Relaxed structures from a DFT study of the etch step (*Si)SiF3 + HF(g) + H2O(g) → *SiH + H2O(g) + SiF4(g) (HF breaking the last Si-Si back bond, with H2O as the proton's relay) on Si(111), with one H on each top Si atom

They can include metastable forms, forms that only their symmetry keeps from distorting, and reference structures, such as a clean host or a free molecule. Many lattices were held, and may come from another functional. Learned potentials proposed many of the starting structures, and made any amorphous part.

A slab (4 F, 20 H, 1 O and 55 Si atoms), relaxed in r2SCAN+rVV10 with the first 27 atoms held:
80
Lattice="11.531 0 0 -5.7655 9.9861 0 0 0 27.5" pbc="T T F"
H 1.922 1.11 6
H 5.765 1.11 6
H 9.609 1.11 6
H 0 4.438 6
H 3.844 4.438 6
H 7.687 4.438 6
H -1.922 7.767 6
H 1.922 7.767 6
H 5.766 7.767 6
Si 1.922 1.11 7.496
Si 5.765 1.11 7.496
Si 9.609 1.11 7.496
Si 0 4.438 7.496
Si 3.844 4.438 7.496
Si 7.687 4.438 7.496
Si -1.922 7.767 7.496
Si 1.922 7.767 7.496
Si 5.766 7.767 7.496
Si 0 0 8.28
Si 3.844 0 8.28
Si 7.687 0 8.28
Si -1.922 3.329 8.28
Si 1.922 3.329 8.28
Si 5.766 3.329 8.28
Si -3.844 6.657 8.28
Si 0 6.657 8.28
Si 3.844 6.657 8.28
Si 3.846 0.004 10.613
Si 11.524 0 10.625
Si -1.922 3.328 10.626
Si 1.922 3.332 10.631
Si 5.764 3.331 10.631
Si 0.006 6.651 10.63
Si 3.843 6.656 10.637
Si 7.684 6.65 10.629
Si 1.925 9.984 10.627
Si 0 2.219 11.409
Si 3.843 2.217 11.409
Si 7.688 2.218 11.409
Si -1.921 5.546 11.412
Si 1.927 5.545 11.442
Si 5.761 5.545 11.439
Si -3.839 8.878 11.375
Si -0.004 8.875 11.388
Si 3.843 8.873 11.431
Si -3.835 8.88 13.706
Si -0.005 8.876 13.724
Si -0.001 2.217 13.756
Si 3.845 2.211 13.758
Si 7.689 2.211 13.757
Si -1.918 5.547 13.763
Si 5.77 5.548 13.807
Si 1.918 5.554 13.809
Si 3.836 8.871 13.79
Si 1.917 1.097 14.504
Si 5.77 1.096 14.511
Si 9.612 1.11 14.526
Si -0.006 4.429 14.54
Si 7.7 4.426 14.529
Si -1.926 7.775 14.497
Si 1.894 7.784 14.543
Si 5.793 7.789 14.509
Si 3.842 4.422 14.56
H 1.892 1.052 15.995
H 5.794 1.068 16.003
H 9.611 1.124 16.022
H -0.024 4.415 16.034
H 7.714 4.41 16.025
H -1.944 7.796 15.993
H 1.78 7.849 16.024
H 5.935 7.879 15.99
F 3.835 6.73 16.77
Si 3.827 4.085 16.874
F 3.862 2.514 17.141
H 4.47 6.977 17.469
F 2.539 4.561 17.656
F 5.124 4.579 17.671
H 6.21 7.782 18.291
H 5.897 6.303 18.598
O 5.505 7.186 18.567

A slab (4 F, 20 H, 1 O and 55 Si atoms), relaxed in r2SCAN+rVV10 with the first 27 atoms held:
80
Lattice="11.531 0 0 -5.7655 9.9861 0 0 0 27.5" pbc="T T F"
H 1.922 1.11 6
H 5.765 1.11 6
H 9.609 1.11 6
H 0 4.438 6
H 3.844 4.438 6
H 7.687 4.438 6
H -1.922 7.767 6
H 1.922 7.767 6
H 5.766 7.767 6
Si 1.922 1.11 7.496
Si 5.765 1.11 7.496
Si 9.609 1.11 7.496
Si 0 4.438 7.496
Si 3.844 4.438 7.496
Si 7.687 4.438 7.496
Si -1.922 7.767 7.496
Si 1.922 7.767 7.496
Si 5.766 7.767 7.496
Si 0 0 8.28
Si 3.844 0 8.28
Si 7.687 0 8.28
Si -1.922 3.329 8.28
Si 1.922 3.329 8.28
Si 5.766 3.329 8.28
Si -3.844 6.657 8.28
Si 0 6.657 8.28
Si 3.844 6.657 8.28
Si 0 0.001 10.627
Si 7.687 -0.001 10.627
Si -1.92 3.328 10.628
Si 1.922 3.328 10.628
Si 5.766 3.33 10.629
Si 0 6.658 10.627
Si 3.846 6.656 10.629
Si 7.686 6.656 10.627
Si -1.921 9.984 10.627
Si 0.002 2.219 11.42
Si 3.845 2.217 11.41
Si 7.688 2.218 11.409
Si -1.922 5.548 11.408
Si 1.922 5.548 11.409
Si 5.767 5.548 11.424
Si -3.843 8.874 11.408
Si 0.001 8.876 11.415
Si 3.844 8.876 11.409
Si 0.003 2.219 13.774
Si 3.845 2.209 13.76
Si 7.691 2.218 13.757
Si -1.923 5.548 13.755
Si 1.917 5.55 13.759
Si 5.774 5.551 13.782
Si -3.843 8.872 13.754
Si -0.001 8.874 13.767
Si 3.846 8.877 13.757
Si 1.925 1.099 14.524
Si 5.771 1.108 14.523
Si 9.609 1.107 14.522
Si -0.004 4.443 14.523
Si 3.842 4.433 14.5
Si 7.697 4.431 14.529
Si -1.924 7.763 14.525
Si 1.927 7.768 14.522
Si 5.766 7.775 14.529
H 1.936 1.072 16.017
H 5.771 1.115 16.019
H 9.602 1.102 16.018
H 3.83 4.429 15.996
H 7.728 4.413 16.021
H -0.021 4.466 16.017
H -1.931 7.76 16.02
H 1.932 7.764 16.019
H 5.766 7.811 16.021
F 1.594 3.131 17.741
H 5.774 4.665 17.67
H 5.005 5.974 17.683
O 5.889 5.612 17.798
F 4.08 3.075 18.317
F 2.809 5.293 18.342
Si 2.709 3.759 18.633
F 2.361 3.543 20.137

A slab (4 F, 20 H, 1 O and 55 Si atoms), relaxed in r2SCAN+rVV10 with the first 27 atoms held:
80
Lattice="11.531 0 0 -5.7655 9.9861 0 0 0 27.5" pbc="T T F"
H 1.922 1.11 6
H 5.765 1.11 6
H 9.609 1.11 6
H 0 4.438 6
H 3.844 4.438 6
H 7.687 4.438 6
H -1.922 7.767 6
H 1.922 7.767 6
H 5.766 7.767 6
Si 1.922 1.11 7.496
Si 5.765 1.11 7.496
Si 9.609 1.11 7.496
Si 0 4.438 7.496
Si 3.844 4.438 7.496
Si 7.687 4.438 7.496
Si -1.922 7.767 7.496
Si 1.922 7.767 7.496
Si 5.766 7.767 7.496
Si 0 0 8.28
Si 3.844 0 8.28
Si 7.687 0 8.28
Si -1.922 3.329 8.28
Si 1.922 3.329 8.28
Si 5.766 3.329 8.28
Si -3.844 6.657 8.28
Si 0 6.657 8.28
Si 3.844 6.657 8.28
Si -1.918 3.326 10.63
Si 1.916 3.326 10.629
Si 5.769 3.326 10.619
Si -3.841 6.661 10.627
Si -0.003 6.659 10.626
Si 3.844 6.663 10.629
Si -5.765 9.985 10.634
Si -1.925 9.979 10.628
Si 1.927 9.982 10.63
Si 0 2.215 11.434
Si 3.847 2.217 11.392
Si 7.688 2.218 11.405
Si -1.922 5.545 11.412
Si 1.921 5.549 11.402
Si 5.768 5.545 11.394
Si -3.846 8.876 11.431
Si 0.002 8.877 11.413
Si 3.848 8.877 11.436
Si 3.848 2.197 13.734
Si 7.691 2.217 13.748
Si 1.908 5.56 13.749
Si 5.786 5.558 13.736
Si -0.002 2.213 13.795
Si -1.924 5.549 13.761
Si -3.848 8.87 13.788
Si 0 8.874 13.761
Si 3.852 8.877 13.796
Si 3.85 4.435 14.443
Si 1.935 1.109 14.534
Si 5.774 1.108 14.518
Si -0.003 4.442 14.526
Si 7.689 4.43 14.519
Si -1.917 7.764 14.531
Si 1.922 7.771 14.535
Si 9.596 1.113 14.55
Si 5.767 7.751 14.556
H 2.031 1.146 16.021
H 5.761 1.116 16.012
H 9.522 1.155 16.036
H 7.677 4.437 16.013
H 0.001 4.479 16.02
H 5.775 7.649 16.038
H 1.899 7.75 16.028
H -1.904 7.757 16.026
Si 3.835 4.434 16.754
F 5.785 9.87 17.092
H 0.061 0.782 17.427
F 2.546 3.689 17.352
F 5.071 3.685 17.401
F 3.791 5.882 17.391
H 0.927 2.741 17.684
O 0.121 2.275 17.946
H 0.083 2.344 18.905

A slab (4 F, 20 H, 1 O and 55 Si atoms), relaxed in r2SCAN+rVV10 with the first 27 atoms held:
80
Lattice="11.531 0 0 -5.7655 9.9861 0 0 0 27.5" pbc="T T F"
H 1.922 1.11 6
H 5.765 1.11 6
H 9.609 1.11 6
H 0 4.438 6
H 3.844 4.438 6
H 7.687 4.438 6
H -1.922 7.767 6
H 1.922 7.767 6
H 5.766 7.767 6
Si 1.922 1.11 7.496
Si 5.765 1.11 7.496
Si 9.609 1.11 7.496
Si 0 4.438 7.496
Si 3.844 4.438 7.496
Si 7.687 4.438 7.496
Si -1.922 7.767 7.496
Si 1.922 7.767 7.496
Si 5.766 7.767 7.496
Si 0 0 8.28
Si 3.844 0 8.28
Si 7.687 0 8.28
Si -1.922 3.329 8.28
Si 1.922 3.329 8.28
Si 5.766 3.329 8.28
Si -3.844 6.657 8.28
Si 0 6.657 8.28
Si 3.844 6.657 8.28
Si 0.005 -0.001 10.628
Si 7.688 0.001 10.621
Si -1.921 3.331 10.629
Si 1.921 3.327 10.629
Si 5.767 3.33 10.63
Si -3.84 6.658 10.63
Si -0.005 6.655 10.628
Si 3.846 6.656 10.629
Si -1.924 9.982 10.627
Si 0 2.218 11.416
Si 3.845 2.215 11.408
Si 7.69 2.217 11.409
Si -1.923 5.547 11.429
Si 1.921 5.548 11.408
Si 5.77 5.549 11.421
Si -3.842 8.874 11.425
Si 0.004 8.877 11.401
Si 3.843 8.878 11.4
Si -0.003 8.874 13.744
Si 3.842 8.877 13.742
Si 0.001 2.218 13.767
Si 3.847 2.197 13.759
Si 7.689 2.22 13.754
Si -1.925 5.551 13.784
Si 1.906 5.554 13.759
Si 5.793 5.556 13.778
Si -3.835 8.87 13.78
Si 1.919 1.104 14.533
Si 5.777 1.1 14.521
Si 9.608 1.105 14.516
Si -0.004 4.433 14.537
Si 3.848 4.437 14.467
Si -1.907 7.77 14.546
Si 1.922 7.776 14.515
Si 5.756 7.78 14.527
Si 7.698 4.422 14.553
H 1.927 1.108 16.027
H 5.772 1.092 16.015
H 9.606 1.09 16.011
H 0.008 4.437 16.031
H 7.693 4.368 16.04
H -1.846 7.808 16.032
H 1.923 7.778 16.01
H 5.693 7.817 16.016
Si 3.83 4.386 16.778
F -3.77 6.663 17.197
F 5.084 3.645 17.398
F 2.542 3.681 17.371
F 3.845 5.846 17.439
H 7.076 6.92 17.818
H 5.076 6.928 18.422
O 5.883 7.329 18.775
H 5.723 8.278 18.782

A slab (4 F, 20 H, 1 O and 55 Si atoms), relaxed in r2SCAN+rVV10 with the first 27 atoms held:
80
Lattice="11.531 0 0 -5.7655 9.9861 0 0 0 27.5" pbc="T T F"
H 1.922 1.11 6
H 5.765 1.11 6
H 9.609 1.11 6
H 0 4.438 6
H 3.844 4.438 6
H 7.687 4.438 6
H -1.922 7.767 6
H 1.922 7.767 6
H 5.766 7.767 6
Si 1.922 1.11 7.496
Si 5.765 1.11 7.496
Si 9.609 1.11 7.496
Si 0 4.438 7.496
Si 3.844 4.438 7.496
Si 7.687 4.438 7.496
Si -1.922 7.767 7.496
Si 1.922 7.767 7.496
Si 5.766 7.767 7.496
Si 0 0 8.28
Si 3.844 0 8.28
Si 7.687 0 8.28
Si -1.922 3.329 8.28
Si 1.922 3.329 8.28
Si 5.766 3.329 8.28
Si -3.844 6.657 8.28
Si 0 6.657 8.28
Si 3.844 6.657 8.28
Si -1.921 3.328 10.627
Si 1.923 3.327 10.627
Si 5.768 3.327 10.626
Si -3.841 6.658 10.627
Si 0 6.658 10.628
Si 3.844 6.664 10.631
Si -1.919 9.984 10.626
Si 1.928 9.983 10.631
Si 5.761 9.983 10.629
Si 0.001 2.217 11.408
Si 3.846 2.216 11.409
Si 7.689 2.217 11.41
Si -1.921 5.546 11.413
Si 1.924 5.547 11.408
Si 5.767 5.547 11.405
Si -3.843 8.878 11.407
Si 0.003 8.877 11.413
Si 3.845 8.877 11.443
Si -0.004 2.217 13.755
Si 3.848 2.198 13.759
Si 7.693 2.214 13.757
Si -1.919 5.547 13.763
Si 1.909 5.558 13.757
Si 5.784 5.556 13.754
Si -3.838 8.876 13.754
Si 0.006 8.872 13.762
Si 3.843 8.88 13.807
Si 1.916 1.107 14.522
Si 5.777 1.103 14.529
Si 9.612 1.121 14.546
Si 0 4.43 14.525
Si 3.847 4.437 14.472
Si 7.694 4.43 14.522
Si -1.919 7.767 14.521
Si 5.778 7.769 14.53
Si 1.918 7.764 14.551
H 1.917 1.108 16.017
H 5.778 1.106 16.022
H 9.612 1.179 16.033
H 0.002 4.429 16.019
H 7.684 4.433 16.017
H 1.878 7.731 16.039
H 5.835 7.737 16.02
H -1.928 7.769 16.017
Si 3.843 4.405 16.795
F 3.966 2.945 17.395
F 2.55 5.05 17.44
F 5.072 5.214 17.43
F 3.806 8.959 17.352
H 4.412 8.5 17.936
H 5.491 6.784 18.445
O 5.421 7.667 18.832
H 6.315 8.022 18.851

A slab (4 F, 20 H, 1 O and 55 Si atoms), relaxed in r2SCAN+rVV10 with the first 27 atoms held:
80
Lattice="11.531 0 0 -5.7655 9.9861 0 0 0 27.5" pbc="T T F"
H 1.922 1.11 6
H 5.765 1.11 6
H 9.609 1.11 6
H 0 4.438 6
H 3.844 4.438 6
H 7.687 4.438 6
H -1.922 7.767 6
H 1.922 7.767 6
H 5.766 7.767 6
Si 1.922 1.11 7.496
Si 5.765 1.11 7.496
Si 9.609 1.11 7.496
Si 0 4.438 7.496
Si 3.844 4.438 7.496
Si 7.687 4.438 7.496
Si -1.922 7.767 7.496
Si 1.922 7.767 7.496
Si 5.766 7.767 7.496
Si 0 0 8.28
Si 3.844 0 8.28
Si 7.687 0 8.28
Si -1.922 3.329 8.28
Si 1.922 3.329 8.28
Si 5.766 3.329 8.28
Si -3.844 6.657 8.28
Si 0 6.657 8.28
Si 3.844 6.657 8.28
Si 7.687 0.002 10.626
Si -1.921 3.328 10.628
Si 1.921 3.327 10.629
Si 5.768 3.326 10.627
Si -3.84 6.663 10.628
Si -0.002 6.659 10.627
Si 3.844 6.659 10.627
Si -5.76 9.984 10.629
Si -1.924 9.982 10.629
Si 0 2.217 11.416
Si 3.845 2.216 11.41
Si 7.69 2.219 11.417
Si -1.922 5.546 11.412
Si 1.921 5.548 11.408
Si 5.77 5.547 11.399
Si -3.841 8.877 11.436
Si 0.002 8.877 11.411
Si 3.844 8.879 11.406
Si 5.785 5.555 13.744
Si 0.006 2.215 13.767
Si 3.843 2.197 13.76
Si 7.689 2.218 13.769
Si -1.919 5.552 13.76
Si 1.906 5.554 13.759
Si -3.835 8.877 13.796
Si -0.003 8.874 13.758
Si 3.843 8.875 13.751
Si 5.772 1.102 14.531
Si 9.614 1.105 14.522
Si -0.006 4.432 14.53
Si 3.85 4.438 14.463
Si 7.696 4.438 14.528
Si -1.911 7.762 14.546
Si 1.923 7.773 14.522
Si 5.76 7.767 14.516
Si 1.92 1.111 14.553
H 1.931 1.14 16.043
H 5.766 1.094 16.024
H 9.612 1.096 16.018
H -0.006 4.443 16.023
H 7.682 4.451 16.023
H -1.87 7.746 16.035
H 5.712 7.738 16.003
H 1.928 7.768 16.017
Si 3.869 4.449 16.776
F 5.054 3.604 17.398
F 2.527 3.914 17.42
F 4.056 5.922 17.38
F -3.876 8.777 17.412
H -4.615 8.448 17.923
H 5.146 7.229 18.303
O 5.65 7.922 18.752
H 5.015 8.626 18.923
